Relaxed structures: In0.5Al0.5As/In0.25Al0.75As on InP(001)

Each layer is strained to the substrate's lattice, and an alloy is one quasirandom cell.

A superlattice of the two layers (Al29As48In19), relaxed in r2SCAN:
96
Lattice="8.3226 0 0 0 8.3226 0 0 0 34.479" pbc="T T T"
Al 4.21 4.173 0.741
Al 8.27 4.175 0.704
Al 4.215 8.31 0.72
In 8.268 8.312 0.743
As 2.073 4.16 1.983
As 2.195 0.006 2.097
As 6.247 4.252 2.141
As 6.12 8.234 2.256
In 2.121 2.121 3.631
In 2.118 6.206 3.624
Al 6.211 6.207 3.64
In 6.209 2.117 3.677
As 8.221 6.239 5.032
As 4.271 6.125 5.148
As 0.016 2.077 5.164
As 4.151 2.187 5.28
Al 4.19 4.196 6.67
In 8.288 4.199 6.67
In 4.193 8.281 6.666
In 8.287 8.279 6.668
As 2.187 4.278 8.08
As 6.128 4.164 8.19
As 2.078 8.215 8.192
As 6.241 0.001 8.301
In 2.116 2.117 9.585
Al 6.209 2.113 9.593
Al 2.113 6.211 9.58
Al 6.211 6.213 9.585
As 0.002 6.123 10.877
As 8.217 2.192 10.994
As 4.161 6.247 10.989
As 4.273 2.074 11.105
Al 4.185 4.195 12.382
Al 8.293 4.197 12.401
Al 4.19 8.286 12.418
In 8.293 8.283 12.385
As 2.093 4.168 13.684
As 6.222 4.287 13.777
As 2.175 8.321 13.805
As 6.146 8.206 13.899
In 2.126 2.123 15.322
In 6.205 2.122 15.272
In 2.122 6.204 15.336
Al 6.207 6.205 15.321
As 8.211 6.133 16.733
As 8.304 2.186 16.805
As 4.192 2.093 16.936
As 4.283 6.224 16.864
Al 8.268 4.175 18.22
Al 4.219 8.308 18.232
In 8.262 8.305 18.207
Al 4.212 4.173 18.257
As 2.07 4.182 19.486
As 2.173 8.305 19.558
As 6.248 4.155 19.698
As 6.147 0.007 19.77
In 2.091 2.1 21.073
Al 6.23 2.095 21.12
In 2.091 6.224 21.109
Al 6.23 6.229 21.085
As 8.208 6.243 22.543
As 4.248 2.088 22.585
As 8.235 2.079 22.565
As 4.277 6.232 22.563
Al 4.202 4.174 23.906
Al 8.275 4.175 23.904
Al 4.205 8.308 23.911
Al 8.278 8.309 23.907
As 2.087 4.259 25.178
As 2.079 8.225 25.199
As 6.244 0.001 25.33
As 6.228 4.16 25.311
In 2.099 2.091 26.667
Al 6.228 2.092 26.672
Al 2.095 6.229 26.658
Al 6.23 6.23 26.671
As 8.315 6.147 27.993
As 8.214 2.174 28.081
As 4.172 6.25 28.065
As 4.274 2.071 28.152
Al 4.202 4.177 29.45
Al 8.272 4.18 29.478
Al 4.21 8.306 29.489
In 8.267 8.301 29.499
As 2.091 4.153 30.715
As 2.182 0.011 30.843
As 6.217 4.181 30.91
As 6.133 8.308 31.038
Al 6.207 2.117 32.33
In 2.12 6.204 32.329
In 2.12 2.123 32.367
Al 6.206 6.209 32.353
As 8.229 6.149 33.734
As 8.206 2.175 33.756
As 4.287 2.098 33.874
As 4.26 6.225 33.853
